Relaxed surfaces of Pd12P11S13 (P1)

Miller indices refer to the conventional cell with roughly a = 8.1 Å, b = 12.8 Å, c = 7.8 Å, alpha = 115.5°, beta = 87.4°, gamma = 71.4°. A slab's termination, or an adsorbate's site, needn't be the most stable one. Unless it was free, the lattice is the bulk crystal's, which may come from another functional.

A (001) slab (22 P, 24 Pd and 26 S atoms), relaxed in RPBE with the first 36 atoms held:
72
Lattice="8.087 0 0 -3.9865 12.1303 0 0 0 25.3811" pbc="T T F"
P 0.787 1.782 10.323
P 3.874 2.749 10.318
P 4.826 5.83 10.332
S -0.139 6.742 10.336
P 3.913 10.839 10.334
P 0.828 9.882 10.356
Pd 1.849 3.786 10.743
Pd 5.884 3.812 10.739
Pd -2.173 7.843 10.743
Pd -2.165 11.894 10.741
Pd 1.88 7.847 10.774
Pd 1.895 11.885 10.754
S 3.854 0.873 11.306
S 6.991 1.781 11.309
S 2.975 5.797 11.35
S 3.902 8.931 11.278
S -1.049 9.875 11.325
S -0.166 4.868 11.351
S 4.736 3.525 14.043
S 0.718 7.568 14.044
S 1.643 10.694 14.038
S -3.312 11.603 14.03
S 1.602 2.617 14.067
S 5.675 6.652 14.054
Pd 2.703 0.579 14.596
Pd 6.738 0.589 14.597
Pd -1.316 4.622 14.636
Pd 2.713 4.645 14.618
Pd -1.306 8.678 14.61
Pd 2.75 8.668 14.607
P 4.708 1.634 15.021
P -0.298 2.592 14.965
P 0.699 5.693 15.047
P 3.784 6.649 15.028
P 4.76 9.723 15.016
P -0.243 10.687 15.013
S 0.539 3.39 7.043
S 5.473 2.501 7.056
S 1.448 6.555 7.059
S 4.599 7.444 7.052
S -2.57 10.595 7.072
S 0.581 11.489 7.068
Pd 2.557 4.516 7.643
Pd 6.599 4.519 7.636
Pd 2.543 0.481 7.662
Pd 6.591 0.474 7.662
Pd -1.462 8.562 7.673
Pd 2.575 8.576 7.661
P -0.436 6.529 8.001
P 0.519 1.531 8.089
P 3.606 2.494 8.087
P 4.569 5.575 8.087
P 0.559 9.63 8.115
P 3.647 10.583 8.102
P 0.03 10.945 17.246
P 4.968 1.893 17.267
S 0.011 2.796 17.311
P 0.966 5.942 17.289
P 4.054 6.901 17.259
P -3.063 9.98 17.251
Pd 2.029 3.91 17.748
Pd 6.059 3.91 17.712
Pd -2.019 7.957 17.692
Pd 2.033 7.95 17.705
Pd -1.995 11.986 17.712
Pd 2.047 12.005 17.699
S 3.137 1.859 18.35
S 4.045 5.009 18.263
S -0.895 5.939 18.318
S 0.005 9.083 18.284
S 3.164 9.967 18.296
S -0.027 0.94 18.381

A (001) slab (22 P, 24 Pd and 26 S atoms), relaxed in RPBE with the first 36 atoms held:
72
Lattice="8.087 0 0 -3.9865 12.1303 0 0 0 25.3811" pbc="T T F"
S 5.473 2.501 5.806
S 0.539 3.39 5.793
S 1.448 6.555 5.809
S 4.599 7.444 5.802
S -2.57 10.595 5.822
S 0.581 11.489 5.818
Pd 2.543 0.481 6.412
Pd 6.591 0.474 6.412
Pd 2.557 4.516 6.393
Pd 6.599 4.519 6.386
Pd -1.462 8.562 6.423
Pd 2.575 8.576 6.411
P 0.519 1.531 6.839
P 3.606 2.494 6.837
P 4.569 5.575 6.837
P -0.436 6.529 6.751
P 0.559 9.63 6.865
P 3.647 10.583 6.852
P 0.787 1.782 9.073
P 3.874 2.749 9.068
P 4.826 5.83 9.082
S -0.139 6.742 9.086
P 0.828 9.882 9.106
P 3.913 10.839 9.084
Pd 1.849 3.786 9.493
Pd 5.884 3.812 9.489
Pd -2.173 7.843 9.493
Pd 1.88 7.847 9.524
Pd -2.165 11.894 9.491
Pd 1.895 11.885 9.504
S 3.902 8.931 10.028
S 3.854 0.873 10.056
S 6.991 1.781 10.059
S -0.166 4.868 10.101
S 2.975 5.797 10.1
S -1.049 9.875 10.075
S 1.702 2.738 14.788
S 4.853 3.628 14.788
S 5.775 6.778 14.817
S 0.834 7.673 14.82
S 1.742 10.811 14.802
S -3.194 11.707 14.783
Pd 2.811 0.7 15.386
Pd 6.851 0.702 15.374
Pd -1.207 4.742 15.417
Pd 2.828 4.758 15.406
Pd -1.191 8.797 15.414
Pd 2.859 8.786 15.412
P -0.178 2.707 15.743
P 4.822 1.762 15.825
P 3.904 6.763 15.844
P -3.216 9.85 15.834
P -0.125 10.809 15.833
P 0.811 5.809 15.86
P 5.093 2.022 18.068
S 0.141 2.916 18.098
P 1.086 6.067 18.097
P 4.179 7.022 18.069
P -2.942 10.109 18.063
P 0.156 11.07 18.058
Pd 6.158 0.002 18.501
Pd 6.188 4.036 18.509
Pd -1.896 8.083 18.497
Pd 2.156 8.074 18.511
Pd -1.869 12.112 18.519
Pd 2.153 4.036 18.551
S 4.173 5.129 19.069
S -0.773 6.065 19.127
S 0.13 9.206 19.093
S 3.284 10.094 19.107
S 0.099 1.069 19.186
S 3.262 1.985 19.153

A (001) slab with H added as an adsorbate (1 H, 22 P, 24 Pd and 26 S atoms), relaxed in RPBE with the first 36 atoms held:
73
Lattice="8.087 0 0 -3.9865 12.1303 0 0 0 25.3811" pbc="T T F"
S 5.473 2.501 5.806
S 0.539 3.39 5.793
S 1.448 6.555 5.809
S 4.599 7.444 5.802
S -2.57 10.595 5.822
S 0.581 11.489 5.818
Pd 2.543 0.481 6.412
Pd 6.591 0.474 6.412
Pd 2.557 4.516 6.393
Pd 6.599 4.519 6.386
Pd -1.462 8.562 6.423
Pd 2.575 8.576 6.411
P 0.519 1.531 6.839
P 3.606 2.494 6.837
P 4.569 5.575 6.837
P -0.436 6.529 6.751
P 0.559 9.63 6.865
P 3.647 10.583 6.852
P 0.787 1.782 9.073
P 3.874 2.749 9.068
P 4.826 5.83 9.082
S -0.139 6.742 9.086
P 0.828 9.882 9.106
P 3.913 10.839 9.084
Pd 1.849 3.786 9.493
Pd 5.884 3.812 9.489
Pd -2.173 7.843 9.493
Pd 1.88 7.847 9.524
Pd -2.165 11.894 9.491
Pd 1.895 11.885 9.504
S 3.902 8.931 10.028
S 3.854 0.873 10.056
S 6.991 1.781 10.059
S -0.166 4.868 10.101
S 2.975 5.797 10.1
S -1.049 9.875 10.075
S -2.074 7.042 14.843
S 1.965 2.953 14.867
S 5.104 3.826 14.93
S 1.092 7.949 14.87
S 2.006 11.065 14.976
S -2.932 11.943 14.975
Pd -0.966 4.996 15.39
Pd 3.082 4.982 15.433
Pd 3.074 0.934 15.544
Pd 7.118 0.954 15.538
Pd -0.941 9.039 15.523
Pd 3.115 9.03 15.54
P 0.074 3.001 15.847
P 1.056 6.038 15.813
P 4.154 6.985 15.888
P 5.092 1.967 15.997
P -2.959 10.077 16.016
P 0.125 11.043 15.987
S 0.39 3.088 17.982
P 1.33 6.216 18.046
P 4.425 7.165 18.119
P 0.384 11.254 18.211
P 5.36 2.141 18.255
P -2.713 10.257 18.267
Pd 2.384 4.217 18.488
Pd 6.429 4.18 18.533
Pd -1.653 8.22 18.577
Pd 2.387 8.197 18.554
Pd 2.346 0.088 18.839
Pd 6.396 0.101 18.806
S 4.409 5.261 19.118
S -0.522 6.184 19.106
S 0.37 9.332 19.162
S 3.469 2.177 19.254
S 3.487 10.151 19.267
S 0.323 0.933 19.968
H -3.662 12.086 20.918

A (001) slab with H added as an adsorbate (1 H, 22 P, 24 Pd and 26 S atoms), relaxed in RPBE with the first 36 atoms held:
73
Lattice="8.087 0 0 -3.9865 12.1303 0 0 0 25.3811" pbc="T T F"
S -0.027 0.94 5.75
S 3.137 1.859 5.782
S -0.895 5.939 5.813
S 0.005 9.083 5.847
S 3.164 9.967 5.835
S 4.045 5.009 5.868
Pd 2.029 3.91 6.383
Pd 6.059 3.91 6.419
Pd -2.019 7.957 6.44
Pd 2.033 7.95 6.426
Pd -1.995 11.986 6.419
Pd 2.047 12.005 6.433
S 0.011 2.796 6.82
P 0.966 5.942 6.842
P 4.968 1.893 6.864
P 4.054 6.901 6.872
P -3.063 9.98 6.88
P 0.03 10.945 6.885
P 4.708 1.634 9.11
P 0.699 5.693 9.084
P 3.784 6.649 9.103
P 4.76 9.723 9.115
P -0.243 10.687 9.119
P -0.298 2.592 9.166
Pd 2.703 0.579 9.535
Pd 6.738 0.589 9.534
Pd -1.316 4.622 9.496
Pd 2.713 4.645 9.513
Pd -1.306 8.678 9.521
Pd 2.75 8.668 9.525
S 1.602 2.617 10.064
S 4.736 3.525 10.088
S 5.675 6.652 10.078
S 0.718 7.568 10.087
S 1.643 10.694 10.093
S -3.312 11.603 10.101
S -0.608 4.431 14.577
S 3.413 0.375 14.703
S 6.559 1.265 14.667
S 2.591 5.305 14.728
S 3.476 8.406 14.74
S -1.481 9.356 14.696
Pd 1.412 3.305 15.244
Pd 5.481 3.315 15.286
Pd 1.442 7.325 15.253
Pd 5.508 7.324 15.293
Pd -2.599 11.39 15.286
Pd 1.448 11.365 15.281
P 0.343 1.302 15.694
P 3.444 2.266 15.705
S -0.551 6.207 15.748
P 0.389 9.345 15.724
P 3.475 10.321 15.711
P 4.448 5.327 15.792
P 0.086 1.059 17.928
P 3.174 2.027 17.923
P 3.208 10.09 17.927
P 0.135 9.105 17.979
P 4.2 5.097 18.061
Pd 2.11 0.013 18.337
Pd 2.172 12.116 18.337
Pd 2.162 8.091 18.447
Pd 2.168 4.049 18.462
Pd -1.869 8.087 18.529
Pd 6.197 4.035 18.6
S 5.05 1.996 18.929
S -2.994 10.133 18.914
S 0.153 11.014 18.94
S 0.15 2.885 19.04
P -0.926 6.067 19.109
S 4.182 6.988 19.059
S 1.211 6.079 19.308
H -1.214 6.097 20.512

A (001) slab with S added as an adsorbate (22 P, 24 Pd and 27 S atoms), relaxed in RPBE with the first 36 atoms held:
73
Lattice="8.087 0 0 -3.9865 12.1303 0 0 0 25.3811" pbc="T T F"
S -0.027 0.94 5.75
S 3.137 1.859 5.782
S -0.895 5.939 5.813
S 0.005 9.083 5.847
S 3.164 9.967 5.835
S 4.045 5.009 5.868
Pd 2.029 3.91 6.383
Pd 6.059 3.91 6.419
Pd -2.019 7.957 6.44
Pd 2.033 7.95 6.426
Pd -1.995 11.986 6.419
Pd 2.047 12.005 6.433
S 0.011 2.796 6.82
P 0.966 5.942 6.842
P 4.968 1.893 6.864
P 4.054 6.901 6.872
P -3.063 9.98 6.88
P 0.03 10.945 6.885
P 4.708 1.634 9.11
P 0.699 5.693 9.084
P 3.784 6.649 9.103
P 4.76 9.723 9.115
P -0.243 10.687 9.119
P -0.298 2.592 9.166
Pd 2.703 0.579 9.535
Pd 6.738 0.589 9.534
Pd -1.316 4.622 9.496
Pd 2.713 4.645 9.513
Pd -1.306 8.678 9.521
Pd 2.75 8.668 9.525
S 1.602 2.617 10.064
S 4.736 3.525 10.088
S 5.675 6.652 10.078
S 0.718 7.568 10.087
S 1.643 10.694 10.093
S -3.312 11.603 10.101
S -0.413 4.311 14.688
S 3.611 0.246 14.781
S 6.758 1.136 14.752
S 2.786 5.175 14.814
S 3.674 8.27 14.834
S -1.282 9.218 14.783
Pd 1.609 3.176 15.346
Pd 5.677 3.184 15.385
Pd 1.638 7.193 15.369
Pd 5.708 7.194 15.419
Pd 1.646 11.237 15.371
Pd -2.399 11.257 15.375
P 0.54 1.168 15.786
P 3.64 2.13 15.802
P 0.583 9.218 15.822
P 3.674 10.191 15.8
P 4.638 5.193 15.892
S -0.355 6.071 15.887
P 0.277 0.92 18.017
P 3.365 1.878 18.018
P 3.402 9.938 18.01
P 4.37 4.963 18.146
P 0.311 8.956 18.065
Pd -1.687 11.991 18.423
Pd 2.366 11.971 18.424
Pd 2.348 3.901 18.537
Pd 2.337 7.937 18.487
Pd -1.674 7.909 18.628
Pd 6.378 3.92 18.735
S 5.237 1.851 19.027
S -2.806 9.979 19.006
S 0.343 10.862 19.028
S 0.337 2.747 19.12
S 4.338 6.847 19.115
S 1.432 5.935 19.391
P -0.739 5.921 19.466
S -1.197 5.835 21.395

A (001) slab with S added as an adsorbate (22 P, 24 Pd and 27 S atoms), relaxed in RPBE with the first 36 atoms held:
73
Lattice="8.087 0 0 -3.9865 12.1303 0 0 0 25.3811" pbc="T T F"
S 5.473 2.501 5.806
S 0.539 3.39 5.793
S 1.448 6.555 5.809
S 4.599 7.444 5.802
S -2.57 10.595 5.822
S 0.581 11.489 5.818
Pd 2.543 0.481 6.412
Pd 6.591 0.474 6.412
Pd 2.557 4.516 6.393
Pd 6.599 4.519 6.386
Pd -1.462 8.562 6.423
Pd 2.575 8.576 6.411
P 0.519 1.531 6.839
P 3.606 2.494 6.837
P 4.569 5.575 6.837
P -0.436 6.529 6.751
P 0.559 9.63 6.865
P 3.647 10.583 6.852
P 0.787 1.782 9.073
P 3.874 2.749 9.068
P 4.826 5.83 9.082
S -0.139 6.742 9.086
P 0.828 9.882 9.106
P 3.913 10.839 9.084
Pd 1.849 3.786 9.493
Pd 5.884 3.812 9.489
Pd -2.173 7.843 9.493
Pd 1.88 7.847 9.524
Pd -2.165 11.894 9.491
Pd 1.895 11.885 9.504
S 3.902 8.931 10.028
S 3.854 0.873 10.056
S 6.991 1.781 10.059
S -0.166 4.868 10.101
S 2.975 5.797 10.1
S -1.049 9.875 10.075
S 2.012 2.898 14.629
S -2.028 6.984 14.616
S 1.138 7.894 14.643
S 5.149 3.768 14.713
S 2.048 11.009 14.761
S -2.889 11.885 14.751
Pd -0.92 4.938 15.168
Pd 3.127 4.925 15.206
Pd 3.118 0.877 15.318
Pd 7.162 0.896 15.316
Pd -0.896 8.982 15.298
Pd 3.159 8.974 15.315
P 0.123 2.943 15.618
P 1.103 5.982 15.589
P 4.199 6.928 15.662
P 5.135 1.908 15.783
P -2.915 10.02 15.797
P 0.166 10.987 15.776
S 0.442 3 17.751
P 1.38 6.156 17.821
P 4.478 7.103 17.891
P 5.407 2.085 18.042
P -2.668 10.209 18.046
P 0.432 11.189 18.002
Pd 2.429 4.149 18.271
Pd 6.488 4.113 18.315
Pd 2.442 8.135 18.327
Pd -1.604 8.164 18.343
Pd 6.434 0.056 18.614
Pd 2.401 0.046 18.655
S 4.462 5.2 18.887
S -0.47 6.131 18.875
S 0.42 9.265 18.934
S 3.526 2.132 19.051
S 3.547 10.089 19.062
S 0.373 0.741 19.817
S 0.372 2.357 20.939
